Relaxed surfaces of KNaGa2Ti4O12 (P21/m)

Miller indices refer to the conventional cell with roughly a = 7.5 Å, b = 8.9 Å, c = 7.7 Å, beta = 103.9°. A slab's termination, or an adsorbate's site, needn't be the most stable one. Unless it was free, the lattice is the bulk crystal's, which may come from another functional.

A (001) slab (8 Ga, 4 K, 4 Na, 48 O and 16 Ti atoms), relaxed in r2SCAN+rVV10:
80
Lattice="7.4706 0 0 0 8.8557 0 0 0 30.0175" pbc="T T F"
K 1.85 2.214 7.882
Na 5.609 2.214 8.394
O 3.735 6.642 9.028
O 3.782 0.79 9.086
O 7.416 0.791 9.128
O 3.782 3.637 9.086
O 7.416 3.637 9.128
O 7.461 6.642 9.057
Ti 3.736 5.148 10.092
Ti 7.46 5.151 10.12
Ti 3.736 8.136 10.092
Ti 7.46 8.133 10.12
Ga 0.004 2.214 10.448
Ga 3.719 2.214 10.403
O 1.86 5.115 10.691
O 5.6 5.134 10.717
O 5.6 8.15 10.717
O 1.86 8.169 10.691
O 1.86 2.214 10.835
O 5.599 2.214 10.849
O 3.725 6.642 11.641
O 7.47 6.642 11.7
O 3.729 0.709 11.793
O 3.729 3.719 11.793
O 7.466 0.727 11.891
O 7.466 3.701 11.891
Ga 1.878 6.642 12.151
Ga 5.581 6.642 12.16
Ti 1.886 0.695 12.4
Ti 5.574 0.698 12.404
Ti 1.886 3.733 12.4
Ti 5.574 3.73 12.404
O 1.932 5.197 13.417
O 5.526 5.196 13.424
O 1.932 8.087 13.417
O 5.526 8.088 13.424
O 1.978 2.214 13.491
O 5.481 2.214 13.499
Na 3.731 6.642 14.694
K 7.47 6.642 14.744
K 0.001 2.214 15.274
Na 3.739 2.214 15.324
O 1.99 6.642 16.518
O 5.493 6.642 16.526
O 1.945 0.768 16.593
O 5.538 0.769 16.6
O 1.945 3.66 16.593
O 5.538 3.659 16.6
Ti 1.897 5.126 17.614
Ti 5.585 5.123 17.618
Ti 1.897 8.158 17.614
Ti 5.585 8.16 17.618
Ga 1.89 2.214 17.858
Ga 5.592 2.214 17.866
O 0.005 5.155 18.126
O 0.005 8.129 18.126
O 3.741 5.137 18.224
O 3.741 8.147 18.224
O 0.001 2.214 18.317
O 3.745 2.214 18.377
O 1.872 6.642 19.168
O 5.61 6.642 19.182
O 1.87 0.706 19.301
O 5.611 0.687 19.326
O 1.87 3.722 19.301
O 5.611 3.741 19.326
Ga 3.752 6.642 19.614
Ga 7.467 6.642 19.569
Ti 0.011 0.723 19.897
Ti 3.735 0.72 19.926
Ti 0.011 3.705 19.897
Ti 3.735 3.708 19.926
O 0.055 5.219 20.89
O 3.688 5.218 20.931
O 0.055 8.065 20.89
O 3.688 8.065 20.931
O 0.01 2.214 20.96
O 3.736 2.214 20.99
Na 1.862 6.642 21.623
K 5.62 6.642 22.136

A (001) slab (12 Ga, 6 K, 6 Na, 72 O and 24 Ti atoms), relaxed in r2SCAN+rVV10 with the first 44 atoms held:
120
Lattice="7.4706 0 0 0 8.8557 0 0 0 37.5117" pbc="T T F"
K 0.001 6.642 14.743
Na 3.731 6.642 14.692
Na 3.74 2.214 15.326
K 7.47 2.214 15.274
O 1.996 6.642 16.51
O 5.507 6.642 16.542
O 1.953 0.759 16.58
O 5.548 0.758 16.62
O 1.953 3.669 16.58
O 5.548 3.67 16.62
Ti 1.904 5.132 17.613
Ti 5.595 5.134 17.642
Ti 5.595 8.149 17.642
Ti 1.904 8.152 17.613
Ga 1.898 2.214 17.829
Ga 5.6 2.214 17.867
O 0.012 5.144 18.146
O 0.012 8.14 18.146
O 3.75 5.134 18.239
O 3.75 8.15 18.239
O 0.01 2.214 18.301
O 3.752 2.214 18.36
O 1.878 6.642 19.151
O 5.62 6.642 19.211
O 1.88 0.706 19.273
O 1.88 3.722 19.273
O 5.618 0.716 19.366
O 5.618 3.712 19.366
Ga 0.03 6.642 19.645
Ga 3.732 6.642 19.682
Ti 0.035 0.707 19.87
Ti 3.725 0.704 19.899
Ti 0.035 3.721 19.87
Ti 3.725 3.724 19.899
O 0.081 5.186 20.891
O 3.677 5.187 20.932
O 0.081 8.098 20.891
O 3.677 8.097 20.932
O 0.123 2.214 20.969
O 3.634 2.214 21.002
Na 1.89 6.642 22.186
K 5.631 6.642 22.238
Na 1.899 2.214 22.82
K 5.629 2.214 22.768
K 1.85 2.214 7.882
Na 5.609 2.214 8.394
O 3.735 6.642 9.028
O 3.782 0.79 9.086
O 7.416 0.791 9.128
O 3.782 3.637 9.086
O 7.416 3.637 9.128
O 7.461 6.642 9.057
Ti 3.736 5.148 10.092
Ti 7.46 5.151 10.12
Ti 3.736 8.136 10.092
Ti 7.46 8.133 10.12
Ga 0.004 2.214 10.448
Ga 3.719 2.214 10.403
O 1.86 5.115 10.691
O 5.6 5.134 10.717
O 5.6 8.15 10.717
O 1.86 8.169 10.691
O 1.86 2.214 10.835
O 5.599 2.214 10.849
O 3.725 6.642 11.641
O 7.47 6.642 11.7
O 3.729 0.709 11.793
O 3.729 3.719 11.793
O 7.466 0.727 11.891
O 7.466 3.701 11.891
Ga 1.878 6.642 12.151
Ga 5.581 6.642 12.16
Ti 1.886 0.695 12.4
Ti 5.574 0.698 12.404
Ti 1.886 3.733 12.4
Ti 5.574 3.73 12.404
O 1.932 5.197 13.417
O 5.526 5.196 13.424
O 1.932 8.087 13.417
O 5.526 8.088 13.424
O 1.978 2.214 13.491
O 5.481 2.214 13.499
O 0.149 6.642 24.012
O 3.652 6.642 24.021
O 0.104 0.768 24.087
O 3.697 0.769 24.094
O 0.104 3.66 24.087
O 3.697 3.659 24.094
Ti 0.056 5.126 25.108
Ti 3.744 5.123 25.112
Ti 0.056 8.158 25.108
Ti 3.744 8.16 25.112
Ga 0.049 2.214 25.352
Ga 3.751 2.214 25.36
O 5.635 5.155 25.621
O 5.635 8.129 25.621
O 1.901 5.137 25.719
O 1.901 8.147 25.719
O 5.631 2.214 25.811
O 1.905 2.214 25.871
O 0.031 6.642 26.663
O 3.77 6.642 26.677
O 0.029 0.706 26.795
O 3.77 0.687 26.82
O 0.029 3.722 26.795
O 3.77 3.741 26.82
Ga 1.911 6.642 27.109
Ga 5.626 6.642 27.063
Ti 1.894 0.72 27.42
Ti 5.641 0.723 27.391
Ti 1.894 3.708 27.42
Ti 5.641 3.705 27.391
O 1.847 5.218 28.426
O 5.685 5.219 28.384
O 1.847 8.065 28.426
O 5.685 8.065 28.384
O 1.895 2.214 28.484
O 5.639 2.214 28.454
Na 0.021 6.642 29.117
K 3.78 6.642 29.63
